Relaxed structures: Fm-3m MgO(100) on I4/mcm SrS2(100)

10 cells of MgO(100) on 2 of SrS2(100), with [011] along [010]; the film is strained by +3.2% and +3.1% in the plane and −1.5% along its normal. The learned potential PET-MAD placed the film on the substrate, for up to three pairs of terminations. DFT then relaxed up to 6 Å on each side of the interface, with the rest of the substrate held and the rest of the film rigid, and the same atoms of each slab alone.

The interface (90 Mg, 90 O, 48 S and 24 Sr atoms), relaxed in r2SCAN+rVV10:
252
Lattice="6.1029 0 0 0 15.2707 0 0 0 50.4" pbc="T T F"
S 0.892 0 7.249
S 5.217 3.818 7.25
S 0.892 7.635 7.249
S 5.217 11.453 7.25
Sr 3.053 1.91 8.145
Sr 3.056 5.727 8.144
Sr 3.053 9.545 8.145
Sr 3.056 13.362 8.144
S 5.442 0 8.68
S 0.667 3.82 8.684
S 5.442 7.636 8.68
S 0.667 11.455 8.684
S 2.351 0.002 10.366
S 3.755 3.818 10.367
S 2.351 7.637 10.366
S 3.755 11.454 10.367
Sr 0.003 1.909 11.063
Sr 0 5.726 11.064
Sr 0.003 9.544 11.063
Sr 0 13.361 11.064
S 3.831 0.003 11.869
S 2.275 3.819 11.869
S 3.831 7.639 11.869
S 2.275 11.455 11.869
S 0.743 0 13.4
S 5.359 3.818 13.4
S 0.743 7.635 13.4
S 5.359 11.453 13.4
Sr 3.051 1.909 14.143
Sr 3.051 5.727 14.143
Sr 3.051 9.544 14.143
Sr 3.051 13.362 14.143
S 5.359 0 14.887
S 0.743 3.818 14.887
S 5.359 7.635 14.887
S 0.743 11.453 14.887
S 2.308 0 16.451
S 3.795 3.818 16.451
S 2.308 7.635 16.451
S 3.795 11.453 16.451
Sr 0 1.909 17.195
Sr 0 5.727 17.195
Sr 0 9.544 17.195
Sr 0 13.362 17.195
S 3.795 0 17.938
S 2.308 3.818 17.938
S 3.795 7.635 17.938
S 2.308 11.453 17.938
S 5.358 3.82 19.487
S 0.731 7.638 19.477
S 5.361 11.448 19.488
S 0.743 15.267 19.488
Sr 3.047 1.907 20.254
Sr 3.05 5.742 20.255
Sr 3.044 9.535 20.253
Sr 3.041 13.352 20.259
S 0.742 3.826 20.986
S 5.399 7.644 21.027
S 0.721 11.435 21.013
S 5.364 15.264 20.991
S 3.808 3.842 22.526
S 3.819 11.412 22.533
S 2.233 7.656 22.575
S 2.293 15.26 22.584
Sr 6.085 1.92 23.195
Sr 6.056 13.345 23.227
Sr 0.017 5.715 23.256
Sr 6.084 9.549 23.331
S 3.821 7.557 23.951
S 2.334 11.569 24.03
S 3.796 0.035 24.096
S 2.359 3.733 24.078
Mg 3.204 1.717 26.529
Mg 3.193 4.756 26.492
Mg 3.197 7.83 26.467
O 1.645 9.356 26.548
O 4.804 9.4 26.509
Mg 3.199 10.915 26.474
O 4.776 12.455 26.53
Mg 3.209 13.974 26.511
O 1.651 0.216 26.614
O 4.768 3.226 26.558
O 1.649 6.291 26.556
O 4.807 6.267 26.551
O 1.622 12.465 26.631
O 4.811 0.216 26.654
O 1.615 3.224 26.667
Mg 0.166 4.747 26.712
Mg 0.172 7.822 26.672
Mg 0.17 10.926 26.686
Mg 0.168 13.979 26.738
Mg 0.166 1.719 26.755
O 3.215 4.783 28.642
Mg 1.707 6.306 28.648
Mg 4.724 6.304 28.646
O 3.222 7.839 28.613
Mg 1.705 9.365 28.638
Mg 4.725 9.371 28.632
O 3.217 10.893 28.622
Mg 1.709 0.205 28.689
Mg 4.722 0.205 28.7
O 0.155 1.731 28.739
O 3.215 1.73 28.671
Mg 1.701 3.253 28.697
Mg 4.714 3.253 28.672
O 0.153 4.783 28.707
O 0.159 7.839 28.675
O 0.155 10.894 28.686
Mg 1.703 12.427 28.675
Mg 4.717 12.426 28.655
O 0.157 13.947 28.727
O 3.217 13.948 28.659
O 1.695 0.201 30.748
Mg 3.213 1.732 30.746
O 1.693 3.263 30.748
O 4.729 3.262 30.744
Mg 0.158 4.789 30.739
Mg 3.214 4.79 30.735
O 1.694 6.317 30.727
O 4.731 6.317 30.73
Mg 0.16 7.84 30.725
Mg 3.215 7.84 30.723
O 1.694 9.364 30.723
O 4.732 9.364 30.724
Mg 0.158 10.889 30.73
Mg 3.215 10.888 30.727
O 1.694 12.413 30.738
O 4.73 12.413 30.736
Mg 0.16 13.943 30.747
Mg 3.214 13.942 30.741
O 4.73 0.201 30.754
Mg 0.158 1.732 30.753
Mg 1.687 0.203 32.802
Mg 4.738 0.203 32.802
O 0.161 1.73 32.802
O 3.212 1.73 32.802
Mg 1.687 3.257 32.802
Mg 4.738 3.257 32.802
O 0.161 4.784 32.802
O 3.212 4.784 32.802
Mg 1.687 6.312 32.802
Mg 4.738 6.312 32.802
O 0.161 7.839 32.802
O 3.212 7.839 32.802
Mg 1.687 9.366 32.802
Mg 4.738 9.366 32.802
O 0.161 10.893 32.802
O 3.212 10.893 32.802
Mg 1.687 12.42 32.802
Mg 4.738 12.42 32.802
O 0.161 13.947 32.802
O 3.212 13.947 32.802
O 1.687 0.203 34.864
O 4.738 0.203 34.864
Mg 0.161 1.73 34.864
Mg 3.212 1.73 34.864
O 1.687 3.257 34.864
O 4.738 3.257 34.864
Mg 0.161 4.784 34.864
Mg 3.212 4.784 34.864
O 1.687 6.312 34.864
O 4.738 6.312 34.864
Mg 0.161 7.839 34.864
Mg 3.212 7.839 34.864
O 1.687 9.366 34.864
O 4.738 9.366 34.864
Mg 0.161 10.893 34.864
Mg 3.212 10.893 34.864
O 1.687 12.42 34.864
O 4.738 12.42 34.864
Mg 0.161 13.947 34.864
Mg 3.212 13.947 34.864
Mg 1.687 0.203 36.925
Mg 4.738 0.203 36.925
O 0.161 1.73 36.925
O 3.212 1.73 36.925
Mg 1.687 3.257 36.925
Mg 4.738 3.257 36.925
O 0.161 4.784 36.925
O 3.212 4.784 36.925
Mg 1.687 6.312 36.925
Mg 4.738 6.312 36.925
O 0.161 7.839 36.925
O 3.212 7.839 36.925
Mg 1.687 9.366 36.925
Mg 4.738 9.366 36.925
O 0.161 10.893 36.925
O 3.212 10.893 36.925
Mg 1.687 12.42 36.925
Mg 4.738 12.42 36.925
O 0.161 13.947 36.925
O 3.212 13.947 36.925
O 1.685 0.202 38.976
O 4.736 0.202 38.976
Mg 0.157 1.73 38.991
Mg 3.208 1.73 38.991
O 1.685 3.257 38.976
O 4.736 3.257 38.976
Mg 0.157 4.784 38.991
Mg 3.208 4.784 38.991
O 1.685 6.311 38.976
O 4.736 6.311 38.976
Mg 0.157 7.838 38.991
Mg 3.208 7.838 38.991
O 1.685 9.365 38.976
O 4.736 9.365 38.976
Mg 0.157 10.892 38.991
Mg 3.208 10.892 38.991
O 1.685 12.419 38.976
O 4.736 12.419 38.976
Mg 0.157 13.947 38.991
Mg 3.208 13.947 38.991
O 0.158 1.729 41.037
O 3.209 1.729 41.037
O 0.158 4.784 41.037
O 3.209 4.784 41.037
O 0.158 7.838 41.037
O 3.209 7.838 41.037
O 0.158 10.892 41.037
O 3.209 10.892 41.037
O 0.158 13.946 41.037
O 3.209 13.946 41.037
Mg 1.685 0.204 41.055
Mg 4.737 0.204 41.055
Mg 1.685 3.258 41.055
Mg 4.737 3.258 41.055
Mg 1.685 6.312 41.055
Mg 4.737 6.312 41.055
Mg 1.685 9.367 41.055
Mg 4.737 9.367 41.055
Mg 1.685 12.421 41.055
Mg 4.737 12.421 41.055
O 1.685 0.203 43.132
O 4.736 0.203 43.132
Mg 0.159 1.73 43.108
Mg 3.21 1.73 43.108
O 1.685 3.257 43.132
O 4.736 3.257 43.132
Mg 0.159 4.784 43.108
Mg 3.21 4.784 43.108
O 1.685 6.311 43.132
O 4.736 6.311 43.132
Mg 0.159 7.839 43.108
Mg 3.21 7.839 43.108
O 1.685 9.365 43.132
O 4.736 9.365 43.132
Mg 0.159 10.893 43.108
Mg 3.21 10.893 43.108
O 1.685 12.419 43.132
O 4.736 12.419 43.132
Mg 0.159 13.947 43.108
Mg 3.21 13.947 43.108

The strained slab of Fm-3m MgO(100) alone (90 Mg and 90 O atoms), relaxed in r2SCAN+rVV10:
180
Lattice="6.1029 0 0 0 15.2707 0 0 0 30.24" pbc="T T F"
O 1.685 0.201 6.839
O 4.737 0.201 6.839
O 1.685 3.256 6.839
O 4.736 3.256 6.839
O 1.685 6.31 6.839
O 4.737 6.31 6.839
O 1.685 9.364 6.839
O 4.736 9.364 6.839
O 1.685 12.418 6.839
O 4.736 12.418 6.839
Mg 0.159 1.729 6.883
Mg 3.211 1.728 6.883
Mg 0.159 4.783 6.883
Mg 3.211 4.783 6.883
Mg 0.159 7.837 6.883
Mg 3.211 7.837 6.883
Mg 0.159 10.891 6.883
Mg 3.211 10.891 6.883
Mg 0.159 13.945 6.883
Mg 3.211 13.945 6.883
Mg 1.685 0.201 8.924
Mg 4.737 0.201 8.924
O 0.159 1.729 8.932
O 3.211 1.728 8.932
Mg 1.685 3.256 8.924
Mg 4.737 3.256 8.924
O 0.159 4.783 8.932
O 3.211 4.783 8.932
Mg 1.685 6.31 8.924
Mg 4.737 6.31 8.924
O 0.159 7.837 8.932
O 3.211 7.837 8.932
Mg 1.685 9.364 8.924
Mg 4.737 9.364 8.924
O 0.159 10.891 8.932
O 3.211 10.891 8.932
Mg 1.685 12.418 8.924
Mg 4.737 12.418 8.924
O 0.159 13.945 8.932
O 3.211 13.945 8.932
O 1.685 0.201 10.993
O 4.737 0.201 10.993
Mg 0.16 1.729 10.994
Mg 3.211 1.729 10.994
O 1.685 3.256 10.993
O 4.737 3.256 10.993
Mg 0.16 4.783 10.994
Mg 3.211 4.783 10.994
O 1.685 6.31 10.993
O 4.737 6.31 10.993
Mg 0.16 7.837 10.994
Mg 3.211 7.837 10.994
O 1.685 9.364 10.993
O 4.737 9.364 10.993
Mg 0.16 10.891 10.994
Mg 3.211 10.891 10.994
O 1.685 12.418 10.993
O 4.737 12.418 10.993
Mg 0.16 13.945 10.994
Mg 3.211 13.945 10.994
Mg 1.685 0.201 13.058
Mg 4.737 0.201 13.058
O 0.16 1.729 13.058
O 3.211 1.729 13.058
Mg 1.685 3.256 13.058
Mg 4.737 3.256 13.058
O 0.16 4.783 13.058
O 3.211 4.783 13.058
Mg 1.685 6.31 13.058
Mg 4.737 6.31 13.058
O 0.16 7.837 13.058
O 3.211 7.837 13.058
Mg 1.685 9.364 13.058
Mg 4.737 9.364 13.058
O 0.16 10.891 13.058
O 3.211 10.891 13.058
Mg 1.685 12.418 13.058
Mg 4.737 12.418 13.058
O 0.16 13.945 13.058
O 3.211 13.945 13.058
O 1.685 0.201 15.12
O 4.737 0.201 15.12
Mg 0.16 1.729 15.12
Mg 3.211 1.729 15.12
O 1.685 3.256 15.12
O 4.737 3.256 15.12
Mg 0.16 4.783 15.12
Mg 3.211 4.783 15.12
O 1.685 6.31 15.12
O 4.737 6.31 15.12
Mg 0.16 7.837 15.12
Mg 3.211 7.837 15.12
O 1.685 9.364 15.12
O 4.737 9.364 15.12
Mg 0.16 10.891 15.12
Mg 3.211 10.891 15.12
O 1.685 12.418 15.12
O 4.737 12.418 15.12
Mg 0.16 13.945 15.12
Mg 3.211 13.945 15.12
Mg 1.685 0.201 17.182
Mg 4.737 0.201 17.182
O 0.16 1.729 17.182
O 3.211 1.729 17.182
Mg 1.685 3.256 17.182
Mg 4.737 3.256 17.182
O 0.16 4.783 17.182
O 3.211 4.783 17.182
Mg 1.685 6.31 17.182
Mg 4.737 6.31 17.182
O 0.16 7.837 17.182
O 3.211 7.837 17.182
Mg 1.685 9.364 17.182
Mg 4.737 9.364 17.182
O 0.16 10.891 17.182
O 3.211 10.891 17.182
Mg 1.685 12.418 17.182
Mg 4.737 12.418 17.182
O 0.16 13.945 17.182
O 3.211 13.945 17.182
O 1.684 0.201 19.233
O 4.735 0.201 19.233
Mg 0.156 1.728 19.247
Mg 3.207 1.728 19.247
O 1.684 3.255 19.233
O 4.735 3.255 19.233
Mg 0.156 4.782 19.247
Mg 3.207 4.782 19.247
O 1.684 6.309 19.233
O 4.735 6.309 19.233
Mg 0.156 7.837 19.247
Mg 3.207 7.837 19.247
O 1.684 9.363 19.233
O 4.735 9.363 19.233
Mg 0.156 10.891 19.247
Mg 3.207 10.891 19.247
O 1.684 12.417 19.233
O 4.735 12.417 19.233
Mg 0.156 13.945 19.247
Mg 3.207 13.945 19.247
Mg 1.684 0.202 21.311
Mg 4.736 0.202 21.311
O 0.157 1.728 21.293
O 3.208 1.728 21.293
Mg 1.684 3.257 21.311
Mg 4.736 3.257 21.311
O 0.157 4.782 21.293
O 3.208 4.782 21.293
Mg 1.684 6.311 21.311
Mg 4.736 6.311 21.311
O 0.157 7.836 21.293
O 3.208 7.836 21.293
Mg 1.684 9.365 21.311
Mg 4.736 9.365 21.311
O 0.157 10.89 21.293
O 3.208 10.89 21.293
Mg 1.684 12.419 21.311
Mg 4.736 12.419 21.311
O 0.157 13.944 21.293
O 3.208 13.944 21.293
O 1.684 0.201 23.388
O 4.735 0.201 23.388
Mg 0.158 1.728 23.365
Mg 3.209 1.728 23.365
O 1.684 3.255 23.388
O 4.735 3.255 23.388
Mg 0.158 4.782 23.365
Mg 3.209 4.782 23.365
O 1.684 6.309 23.388
O 4.735 6.309 23.388
Mg 0.158 7.837 23.365
Mg 3.209 7.837 23.365
O 1.684 9.363 23.388
O 4.735 9.363 23.388
Mg 0.158 10.891 23.365
Mg 3.209 10.891 23.365
O 1.684 12.417 23.388
O 4.735 12.417 23.388
Mg 0.158 13.945 23.365
Mg 3.209 13.945 23.365
